Relaxed structures from a DFT study of these cases:
- Br in place of one Ru atom 1.3 Å below the Al-terminated RuAl(100) surface
- Br in place of one Ru atom 4.3 Å below the Al-terminated RuAl(100) surface

They can include metastable forms, forms that only their symmetry keeps from distorting, and reference structures, such as a clean host or a free molecule. Many lattices were held, and may come from another functional. Learned potentials proposed many of the starting structures, and made any amorphous part.

A slab (40 Al, 1 Br and 31 Ru atoms), relaxed in rev-vdW-DF2 with the first 24 atoms held:
72
Lattice="8.4615 0 0 0 8.4615 0 0 0 25.5" pbc="T T F"
Al 0 0 5.5
Al 4.231 0 5.5
Al 2.115 2.115 5.5
Al 6.346 2.115 5.5
Al 0 4.231 5.5
Al 4.231 4.231 5.5
Al 2.115 6.346 5.5
Al 6.346 6.346 5.5
Ru 2.115 0 6.996
Ru 6.346 0 6.996
Ru 0 2.115 6.996
Ru 4.231 2.115 6.996
Ru 2.115 4.231 6.996
Ru 6.346 4.231 6.996
Ru 0 6.346 6.996
Ru 4.231 6.346 6.996
Al 0 0 8.492
Al 4.231 0 8.492
Al 2.115 2.115 8.492
Al 6.346 2.115 8.492
Al 0 4.231 8.492
Al 4.231 4.231 8.492
Al 2.115 6.346 8.492
Al 6.346 6.346 8.492
Ru 2.115 0.008 10.004
Ru 0.001 2.114 9.99
Ru 4.23 2.114 9.99
Ru 2.115 4.236 9.986
Ru 6.346 4.228 9.974
Ru 4.232 6.345 9.985
Ru 8.46 6.345 9.985
Ru 6.346 8.457 9.987
Al 2.115 2.117 11.47
Al 6.346 2.131 11.465
Al 4.26 4.225 11.468
Al 8.432 4.225 11.468
Al 6.346 6.311 11.475
Al 2.115 6.399 11.463
Al 0.02 8.451 11.47
Al 4.21 8.451 11.47
Ru 2.115 4.296 12.875
Ru 6.346 8.45 12.892
Ru 4.233 2.096 12.998
Ru 8.459 2.096 12.998
Ru 6.346 4.205 13.005
Ru 0.004 6.33 12.985
Ru 4.226 6.33 12.985
Ru 2.115 0.035 13.067
Al 2.115 2.404 14.295
Al 0.012 4.22 14.448
Al 4.218 4.22 14.448
Al 2.114 6.251 14.422
Al 6.346 6.32 14.439
Al 4.411 8.403 14.375
Al 8.281 8.404 14.374
Al 6.346 2.061 14.452
Br 2.115 0.412 15.783
Ru 6.345 4.113 16.015
Ru 0.111 2.026 16.092
Ru 4.119 2.026 16.091
Ru 2.115 4.25 16.06
Ru 4.232 6.335 16.055
Ru 8.458 6.334 16.055
Ru 6.346 8.422 16.053
Al 6.346 2.056 17.277
Al 4.255 4.212 17.282
Al 8.436 4.211 17.282
Al 6.344 6.249 17.279
Al 2.114 6.417 17.325
Al 4.325 8.37 17.472
Al 8.368 8.368 17.473
Al 2.115 2.394 17.68

A slab (40 Al, 1 Br and 31 Ru atoms), relaxed in rev-vdW-DF2 with the first 24 atoms held:
72
Lattice="8.4615 0 0 0 8.4615 0 0 0 25.5" pbc="T T F"
Al 0 0 5.5
Al 4.231 0 5.5
Al 2.115 2.115 5.5
Al 6.346 2.115 5.5
Al 0 4.231 5.5
Al 4.231 4.231 5.5
Al 2.115 6.346 5.5
Al 6.346 6.346 5.5
Ru 2.115 0 6.996
Ru 6.346 0 6.996
Ru 0 2.115 6.996
Ru 4.231 2.115 6.996
Ru 2.115 4.231 6.996
Ru 6.346 4.231 6.996
Ru 0 6.346 6.996
Ru 4.231 6.346 6.996
Al 0 0 8.492
Al 4.231 0 8.492
Al 2.115 2.115 8.492
Al 6.346 2.115 8.492
Al 0 4.231 8.492
Al 4.231 4.231 8.492
Al 2.115 6.346 8.492
Al 6.346 6.346 8.492
Ru 2.116 0.001 9.98
Ru 6.347 0 9.986
Ru 4.232 2.117 9.988
Ru 8.459 2.117 9.987
Ru 2.116 4.232 9.986
Ru 6.346 4.23 9.985
Ru 4.232 6.344 9.987
Ru 8.459 6.344 9.985
Al 4.243 0 11.468
Al 2.116 2.128 11.468
Al 6.345 2.125 11.486
Al 4.24 4.229 11.486
Al 8.453 4.229 11.484
Al 2.114 6.339 11.467
Al 6.344 6.338 11.484
Al 8.454 8.46 11.467
Ru 2.118 0.003 12.944
Ru 6.348 0.001 12.956
Ru 0.013 2.098 12.983
Ru 4.217 2.101 12.988
Ru 2.116 4.233 12.956
Ru 6.347 4.231 12.987
Ru 0.011 6.358 12.975
Ru 4.214 6.359 12.983
Al 0.009 0.003 14.449
Al 2.113 2.121 14.443
Al 6.349 2.098 14.441
Al 0.02 4.214 14.436
Al 4.213 4.233 14.442
Al 2.118 6.355 14.449
Al 6.329 6.366 14.436
Al 4.236 8.459 14.443
Ru 6.357 -0.001 16.008
Ru 0.017 2.079 16.042
Ru 4.219 2.104 16.033
Ru 2.115 4.241 16.008
Ru 6.345 4.229 15.99
Ru 0.01 6.356 15.973
Ru 4.194 6.363 16.043
Al 2.113 2.062 17.207
Al 4.178 8.459 17.207
Al 6.355 2.104 17.279
Al 0.008 4.238 17.259
Al 4.22 4.239 17.279
Al 2.079 6.406 17.287
Al 6.353 6.353 17.258
Al 0.06 8.425 17.287
Br 1.414 7.758 19.478

A slab (40 Al, 1 Br and 31 Ru atoms), relaxed in rev-vdW-DF2 with the first 24 atoms held:
72
Lattice="8.4615 0 0 0 8.4615 0 0 0 25.5" pbc="T T F"
Al 0 0 5.5
Al 4.231 0 5.5
Al 2.115 2.115 5.5
Al 6.346 2.115 5.5
Al 0 4.231 5.5
Al 4.231 4.231 5.5
Al 2.115 6.346 5.5
Al 6.346 6.346 5.5
Ru 2.115 0 6.996
Ru 6.346 0 6.996
Ru 0 2.115 6.996
Ru 4.231 2.115 6.996
Ru 2.115 4.231 6.996
Ru 6.346 4.231 6.996
Ru 0 6.346 6.996
Ru 4.231 6.346 6.996
Al 0 0 8.492
Al 4.231 0 8.492
Al 2.115 2.115 8.492
Al 6.346 2.115 8.492
Al 0 4.231 8.492
Al 4.231 4.231 8.492
Al 2.115 6.346 8.492
Al 6.346 6.346 8.492
Ru 0 2.119 9.918
Ru 4.231 6.346 9.918
Ru 2.116 -0.001 10.009
Ru 6.346 -0.001 10.009
Ru 4.231 2.115 9.994
Ru 2.115 4.23 10.01
Ru 6.346 4.23 10.01
Ru 0 6.348 10.05
Al 0 0.19 11.395
Al 0 4.052 11.404
Al 2.3 6.343 11.399
Al 6.162 6.344 11.399
Al 4.231 0.008 11.507
Al 2.125 2.114 11.507
Al 6.336 2.114 11.506
Al 4.23 4.219 11.506
Br 0.002 6.373 12.784
Ru -0.001 2.116 13.038
Ru 4.23 2.111 13.023
Ru 2.091 4.254 13.013
Ru 6.37 4.254 13.013
Ru 4.23 6.344 13.037
Ru 2.085 8.431 13.012
Ru 6.376 8.431 13.012
Al 4.23 0.003 14.513
Al 2.12 2.114 14.514
Al 6.34 2.114 14.514
Al 4.23 4.224 14.515
Al -0.001 0.115 14.613
Al -0.001 4.124 14.606
Al 2.226 6.343 14.609
Al 6.235 6.343 14.609
Ru 4.23 2.114 16.075
Ru 2.107 4.238 16.091
Ru 6.354 4.238 16.091
Ru 0 6.347 16.096
Ru 2.107 8.453 16.092
Ru 6.354 8.452 16.092
Ru -0.001 2.117 16.163
Ru 4.23 6.345 16.163
Al 4.23 0.017 17.35
Al 2.132 2.115 17.351
Al 6.328 2.115 17.35
Al -0.001 4.241 17.383
Al 4.23 4.212 17.351
Al 2.106 6.345 17.384
Al 6.355 6.345 17.384
Al 0 8.453 17.384
